Relaxed point defects in Zr2ON2 (C2/m)

Each is one defect in a periodic cell, named by the atoms that it adds and removes. Nearby atoms may have rearranged, and its site needn't be the most stable one. Unless it was free, the lattice is the bulk crystal's, which may come from another functional.

V in place of one Zr atom (N30O15VZr29, charge +1), loosely relaxed in HSE06:
75
Lattice="5.3525 1.648 8.1054 1.4865 6.5918 -8.0992 -6.839 8.2398 -0.0062" pbc="T T T"
Zr -2.893 11.558 -7.062
Zr 0.77 8.242 -6.549
N -4.047 13.182 -5.787
N 0.495 6.582 -5.331
N 0.481 9.908 -5.342
O -2 8.204 -5.021
O -1.943 11.548 -5.024
Zr 2.546 6.599 -4.257
Zr -4.292 11.527 -4.261
Zr -1.072 6.586 -3.86
Zr -1.091 9.89 -3.861
Zr -1.117 13.193 -3.81
O 3.485 8.253 -3.092
O -3.382 9.872 -3.104
O -3.401 13.177 -3.083
N 0.989 3.283 -2.794
N 0.989 6.624 -2.778
N 0.968 9.857 -2.792
N -1.293 4.943 -2.346
N -1.326 8.232 -2.306
N -1.299 11.532 -2.329
N -1.281 14.824 -2.31
Zr 0.731 4.968 -1.581
Zr -6.112 9.89 -1.567
Zr 0.732 11.517 -1.593
Zr 0.668 8.239 -1.504
Zr -2.494 13.176 -1.056
Zr -2.365 6.604 -1.001
Zr 4.39 8.238 -1.02
Zr -2.391 9.874 -1.012
N 2.405 4.92 -0.265
N -4.356 6.659 -0.284
N 2.406 8.236 -0.271
N -4.366 9.819 -0.266
N 2.411 11.558 -0.286
O -0.004 6.462 -0.076
O 6.755 8.23 -0.058
O 0.019 10.018 -0.071
O 0.047 3.285 0.034
O 0.063 13.186 0.03
N -2.41 4.931 0.276
N 4.412 6.569 0.288
N 4.413 9.909 0.276
N -2.412 11.541 0.283
N -2.181 8.24 0.445
Zr 2.449 6.575 1.04
Zr 2.444 9.908 1.027
Zr 2.457 3.268 1.059
Zr -4.244 8.235 1.124
Zr -0.705 4.953 1.511
Zr 6.143 6.583 1.546
Zr -0.694 11.518 1.501
V -0.711 8.244 1.799
N 1.133 8.242 2.219
N 1.289 1.65 2.326
N 1.26 4.97 2.349
N 1.276 11.505 2.341
N -1.045 6.77 2.703
N -1.041 9.711 2.71
N -0.989 13.156 2.753
O 3.405 3.291 3.08
O 3.342 6.623 3.084
O -3.514 8.242 3.163
Zr 1.045 3.298 3.849
Zr 1.085 6.599 3.856
Zr 1.101 9.891 3.863
Zr 4.296 4.936 4.244
Zr -2.624 9.888 4.288
O 1.919 4.953 5.015
O 1.944 8.238 4.959
N -0.529 6.603 5.259
N -0.522 9.904 5.268
N 4.066 3.316 5.773
Zr -0.742 8.258 6.519
Zr 2.869 4.949 7.022

V in place of one Zr atom (N30O15VZr29, atomic moments summing to 0.9 μB), relaxed in HSE06:
75
Lattice="5.3525 1.648 8.1054 1.4865 6.5918 -8.0992 -6.839 8.2398 -0.0062" pbc="T T T"
Zr -2.898 11.553 -7.061
Zr 0.772 8.245 -6.552
N -4.047 13.19 -5.784
N 0.494 6.584 -5.327
N 0.484 9.901 -5.336
O -1.993 8.21 -5.022
O -1.958 11.542 -5.021
Zr 2.547 6.602 -4.257
Zr -4.286 11.527 -4.264
Zr -1.08 6.584 -3.862
Zr -1.089 9.89 -3.863
Zr -1.072 13.193 -3.831
O 3.473 8.25 -3.09
O -3.382 9.88 -3.102
O -3.428 13.183 -3.078
N 0.992 3.276 -2.797
N 0.983 6.632 -2.778
N 0.97 9.855 -2.786
N -1.29 4.934 -2.353
N -1.328 8.233 -2.309
N -1.292 11.541 -2.341
N -1.284 14.826 -2.313
Zr 0.736 4.966 -1.589
Zr -6.115 9.895 -1.554
Zr 0.733 11.517 -1.587
Zr 0.655 8.239 -1.497
Zr -2.494 13.184 -1.075
Zr -2.378 6.597 -1.014
Zr 4.383 8.238 -1.034
Zr -2.399 9.882 -1.025
N 2.405 4.927 -0.272
N -4.353 6.659 -0.276
N 2.394 8.236 -0.265
N -4.363 9.823 -0.266
N 2.41 11.55 -0.282
O -0.021 6.427 -0.093
O 0.004 10.053 -0.081
O 0.061 3.239 0.017
O 6.75 8.237 -0.05
O 0.082 13.242 0.018
N -2.414 4.922 0.27
N 4.41 6.575 0.283
N 4.409 9.902 0.276
N -2.412 11.554 0.271
N -2.202 8.242 0.418
Zr 2.445 9.903 1.045
Zr 2.458 3.277 1.057
Zr 2.454 6.576 1.051
Zr -4.243 8.238 1.121
Zr -0.706 4.976 1.522
Zr 6.141 6.577 1.547
Zr -0.704 11.487 1.525
V -0.736 8.241 1.762
N 1.293 1.645 2.326
N 1.278 4.953 2.333
N 1.142 8.241 2.259
N 1.286 11.517 2.331
N -1.025 6.667 2.733
N -1.025 9.807 2.748
N -0.989 13.164 2.756
O 3.396 3.297 3.082
O 3.351 6.616 3.078
O -3.485 8.24 3.15
Zr 1.051 3.294 3.847
Zr 1.055 6.604 3.843
Zr 1.063 9.883 3.856
Zr 4.297 4.934 4.242
Zr -2.577 9.887 4.277
O 1.912 4.944 5.018
O 1.954 8.235 4.969
N -0.513 6.614 5.288
N -0.51 9.897 5.303
N 4.066 3.314 5.771
Zr -0.754 8.25 6.549
Zr 2.865 4.943 7.019

V in place of one Zr atom (N30O15VZr29, charge -1, atomic moments summing to 1.9 μB), loosely relaxed in HSE06:
75
Lattice="5.3525 1.648 8.1054 1.4865 6.5918 -8.0992 -6.839 8.2398 -0.0062" pbc="T T T"
Zr -2.902 11.542 -7.057
Zr 0.768 8.255 -6.547
N -4.057 13.182 -5.779
N 0.496 6.586 -5.326
N 0.49 9.905 -5.323
O -1.963 8.228 -5.021
O -1.965 11.538 -5.016
Zr 2.547 6.598 -4.261
Zr -4.287 11.524 -4.262
Zr -1.078 6.587 -3.856
Zr -1.081 9.888 -3.855
Zr -1.039 13.195 -3.859
O 3.457 8.247 -3.095
O -3.386 9.886 -3.101
O -3.438 13.181 -3.079
N 0.99 3.284 -2.788
N 0.98 6.622 -2.774
N 0.977 9.871 -2.772
N -1.289 4.934 -2.347
N -1.318 8.237 -2.32
N -1.289 11.543 -2.343
N -1.289 14.826 -2.325
Zr 0.723 4.961 -1.575
Zr -6.126 9.893 -1.552
Zr 0.717 11.528 -1.565
Zr 0.664 8.242 -1.509
Zr 4.385 8.238 -1.051
Zr -2.491 13.183 -1.085
Zr -2.422 6.6 -1.027
Zr -2.436 9.878 -1.034
N 2.404 4.934 -0.276
N -4.388 6.637 -0.271
N 2.402 8.235 -0.278
N -4.394 9.846 -0.268
N 2.407 11.543 -0.279
O -0.024 6.475 -0.062
O 0.045 3.235 0.002
O 6.746 8.243 -0.045
O -0.004 10.001 -0.043
O 0.064 13.245 0.007
N -2.419 4.928 0.271
N 4.416 6.578 0.275
N -2.299 8.241 0.338
N 4.412 9.898 0.274
N -2.415 11.551 0.267
Zr 2.456 3.291 1.056
Zr 2.462 6.59 1.063
Zr -4.262 8.238 1.099
Zr 2.451 9.886 1.06
Zr -0.714 5.012 1.553
Zr 6.13 6.567 1.556
V -0.677 8.247 1.605
Zr -0.718 11.451 1.56
N 1.288 1.652 2.329
N 1.29 4.948 2.324
N 1.248 8.237 2.29
N 1.29 11.522 2.323
N -0.99 6.627 2.773
N -0.997 9.838 2.782
N -0.989 13.16 2.768
O 3.393 3.297 3.081
O 3.387 6.6 3.081
O -3.482 8.238 3.134
Zr 1.057 3.302 3.849
Zr 1.042 6.607 3.833
Zr 1.048 9.877 3.845
Zr 4.294 4.937 4.249
Zr -2.545 9.881 4.251
O 1.93 4.939 5.015
O 1.959 8.238 4.986
N -0.498 6.609 5.32
N -0.499 9.893 5.327
N 4.062 3.31 5.767
Zr -0.771 8.248 6.559
Zr 2.865 4.945 7.028
